Relaxed point defects in Ba2BZr6Cl17 (I4/m)

Each is one defect in a periodic cell, named by the atoms that it adds and removes. Nearby atoms may have rearranged, and its site needn't be the most stable one. Unless it was free, the lattice is the bulk crystal's, which may come from another functional.

One Cl vacancy (B3Ba6Cl50Zr18, net moment 1 μB), relaxed in r2SCAN+rVV10:
77
Lattice="-11.4083 0 0 0 -11.4083 0 17.1124 17.1124 14.8419" pbc="T T T"
Cl -3.309 -9.989 0.008
Cl -6.75 -9.755 0.01
Cl -9.989 -8.099 0.008
Cl -1.653 -6.75 0.01
Cl -5.704 -5.704 0.012
Cl -9.755 -4.658 0.01
Cl -1.419 -3.309 0.008
Cl -4.658 -1.653 0.01
Cl -8.099 -1.419 0.008
Zr 0 0 2.197
Cl -4.765 -8.087 2.419
Cl -8.087 -6.644 2.419
Cl -3.321 -4.765 2.419
Cl -6.644 -3.321 2.419
Ba 0 -5.704 2.458
Ba -5.704 0 2.458
Zr -5.704 -5.704 2.633
Cl 0.936 -2.35 2.557
Cl -2.35 -0.936 2.557
Cl 2.35 0.936 2.557
Cl -0.936 2.35 2.557
Zr -3.573 -4.861 4.947
Cl 2.404 -4.277 4.947
Cl -1.033 -4.058 4.947
Zr 4.861 -3.573 4.947
Cl -4.277 -2.404 4.947
Cl 4.058 -1.033 4.947
Cl -4.058 1.033 4.947
Cl 4.277 2.404 4.947
Zr -4.861 3.573 4.947
Cl 1.033 4.058 4.947
Cl -2.404 4.277 4.947
Zr 3.573 4.861 4.947
B 5.704 5.704 4.947
Cl 0.936 -2.35 7.338
Cl -2.35 -0.936 7.338
Cl 2.35 0.936 7.338
Cl -0.936 2.35 7.338
Zr 5.704 5.704 7.262
Ba 5.704 0 7.437
Ba 0 5.704 7.437
Cl 6.644 3.321 7.475
Cl 3.321 4.765 7.475
Cl 8.087 6.644 7.475
Cl 4.765 8.087 7.475
Zr 0 0 7.698
Zr 2.126 0.849 9.903
Cl 8.099 1.419 9.887
Cl 4.658 1.653 9.884
Zr 10.559 2.126 9.903
Cl 1.419 3.309 9.887
Cl 9.755 4.658 9.884
Cl 5.704 5.704 9.882
Cl 1.653 6.75 9.884
Cl 9.989 8.099 9.887
Zr 0.849 9.282 9.903
Cl 6.75 9.755 9.884
Cl 3.309 9.989 9.887
Zr 9.282 10.559 9.903
B 11.408 11.408 9.959
Zr 11.408 11.408 12.232
Cl 6.646 3.313 12.304
Cl 3.313 4.763 12.304
Cl 8.095 6.646 12.304
Cl 4.763 8.095 12.304
Ba 11.408 5.704 12.368
Cl 12.35 9.017 12.432
Cl 9.017 10.467 12.432
Ba 5.704 11.408 12.368
Cl 13.8 12.35 12.432
Cl 10.467 13.8 12.432
Zr 5.704 5.704 12.504
B 5.704 5.704 14.777
Zr 7.83 6.553 14.833
Zr 16.263 7.83 14.833
Zr 6.553 14.986 14.833
Zr 14.986 16.263 14.833
